Relaxed structures from a DFT study of these cases:
- Hf in place of one Ta atom 1.3 Å below the Al-terminated Al3Ta(110) surface
- Hf in place of one Ta atom 4.0 Å below the Al-terminated Al3Ta(110) surface

They can include metastable forms, forms that only their symmetry keeps from distorting, and reference structures, such as a clean host or a free molecule. Many lattices were held, and may come from another functional. Learned potentials proposed many of the starting structures, and made any amorphous part.

A slab (42 Al, 1 Hf and 11 Ta atoms), relaxed in rev-vdW-DF2 with the first 18 atoms held:
54
Lattice="8.5481 0 0 -4.2741 8.1571 0 0 0 24.4" pbc="T T F"
Al 2.137 1.359 5.5
Al 6.411 1.359 5.5
Al -2.137 4.079 5.5
Al 2.137 4.079 5.5
Al -2.137 6.798 5.5
Al 2.137 6.798 5.5
Ta 0 0 6.859
Al 4.274 0 6.859
Al 0 2.719 6.859
Ta 4.274 2.719 6.859
Ta 0 5.438 6.859
Al 4.274 5.438 6.859
Al 2.137 1.359 8.219
Al 6.411 1.359 8.219
Al -2.137 4.079 8.219
Al 2.137 4.079 8.219
Al -2.137 6.798 8.219
Al 2.137 6.798 8.219
Al 0.001 0 9.59
Ta 4.274 0.002 9.605
Ta 0 2.718 9.605
Al 4.275 2.72 9.59
Al 0.002 5.438 9.589
Ta 4.274 5.438 9.605
Al 2.138 1.36 10.947
Al 6.411 1.36 10.947
Al 2.14 4.08 10.947
Al 6.409 4.08 10.947
Al -2.139 6.797 10.947
Al 2.14 6.797 10.947
Al 4.276 0.001 12.313
Al 0.002 2.719 12.313
Ta 4.274 2.722 12.31
Ta 0 5.438 12.3
Al 4.275 5.439 12.326
Ta 4.274 8.155 12.31
Al 2.138 1.36 13.643
Al 6.412 1.36 13.643
Al -2.134 4.071 13.658
Al 2.135 4.072 13.658
Al -2.134 6.806 13.658
Al 2.135 6.805 13.658
Ta 4.275 0.004 15.02
Ta 0 2.716 15.02
Hf 4.275 5.438 15.131
Al 0 5.438 15.165
Al 0.001 0.021 15.257
Al 4.274 2.698 15.256
Al 2.138 1.36 16.288
Al 6.412 1.36 16.288
Al -2.09 4.055 16.326
Al 2.091 4.055 16.325
Al -2.089 6.822 16.326
Al 2.092 6.822 16.325

A slab (42 Al, 1 Hf and 11 Ta atoms), relaxed in rev-vdW-DF2 with the first 18 atoms held:
54
Lattice="8.5481 0 0 -4.2741 8.1571 0 0 0 24.4" pbc="T T F"
Al 2.137 1.359 5.5
Al 6.411 1.359 5.5
Al -2.137 4.079 5.5
Al 2.137 4.079 5.5
Al -2.137 6.798 5.5
Al 2.137 6.798 5.5
Ta 0 0 6.859
Al 4.274 0 6.859
Al 0 2.719 6.859
Ta 4.274 2.719 6.859
Ta 0 5.438 6.859
Al 4.274 5.438 6.859
Al 2.137 1.359 8.219
Al 6.411 1.359 8.219
Al -2.137 4.079 8.219
Al 2.137 4.079 8.219
Al -2.137 6.798 8.219
Al 2.137 6.798 8.219
Al 0.001 0 9.57
Ta 4.274 0 9.606
Ta 0 2.717 9.615
Al 4.275 2.718 9.59
Al 0 5.439 9.59
Ta 4.274 5.44 9.615
Al 2.148 1.368 10.947
Al 6.4 1.368 10.947
Al 2.137 4.078 10.95
Al -2.126 6.789 10.947
Al 2.126 6.789 10.947
Al -2.137 4.079 10.95
Hf 0 0 12.333
Al 4.276 0 12.331
Al 0 2.741 12.332
Ta 4.274 2.721 12.313
Ta 0 5.436 12.313
Al 4.274 5.416 12.332
Al 2.157 1.371 13.664
Al 6.391 1.372 13.664
Al -2.137 4.079 13.659
Al 2.137 4.079 13.659
Al -2.117 6.786 13.664
Al 2.117 6.785 13.664
Ta 0 2.711 15.041
Ta 4.274 5.446 15.041
Ta 4.274 0 15.051
Al 4.274 2.726 15.236
Al 0 5.431 15.236
Al 0 0 15.302
Al 2.144 1.364 16.305
Al 6.403 1.364 16.305
Al -2.137 4.078 16.298
Al 2.137 4.079 16.298
Al -2.13 6.793 16.305
Al 2.129 6.793 16.305
